Relaxed point defects in InPb7Te8 (Fm-3m)

Each is one defect in a periodic cell, named by the atoms that it adds and removes. Nearby atoms may have rearranged, and its site needn't be the most stable one. Unless it was free, the lattice is the bulk crystal's, which may come from another functional.

One interstitial H atom (HIn2Pb14Te16), relaxed in r2SCAN+rVV10 with the lattice free:
33
Lattice="-6.478 -0.0004 6.4782 6.5078 0.0334 6.5081 0.034 12.9914 0.0334" pbc="T T T"
Te 0.057 12.953 3.141
Pb 0.067 3.293 3.241
Te 0.046 6.453 3.236
Pb 0.076 9.73 3.18
Pb 3.325 3.24 6.436
Pb -3.115 3.292 6.42
Te 0.05 3.305 6.406
Te 3.244 6.45 6.416
Te -3.119 6.453 6.4
Pb -6.392 6.571 6.437
Pb -3.176 9.73 6.429
Te 0.038 9.663 6.394
Pb 3.342 9.756 6.445
Te -3.213 12.952 6.41
Te 3.231 12.958 6.439
Pb 0.16 0.033 6.515
In 0.107 6.557 6.462
In -6.01 0.381 6.821
Te -3.197 3.202 9.635
Te 0.061 6.451 9.599
Te -3.188 9.7 9.644
Te 0.085 12.959 9.586
Pb 0.083 3.241 9.682
Te 3.297 3.218 9.651
Pb -3.149 6.485 9.684
Pb 3.328 6.503 9.682
Te 3.304 9.712 9.658
Pb 0.091 9.758 9.7
Pb 3.338 12.994 9.691
Pb -3.062 12.976 9.77
H -0.456 12.417 12.376
Te 0.069 3.184 12.903
Te 0.063 9.625 12.897
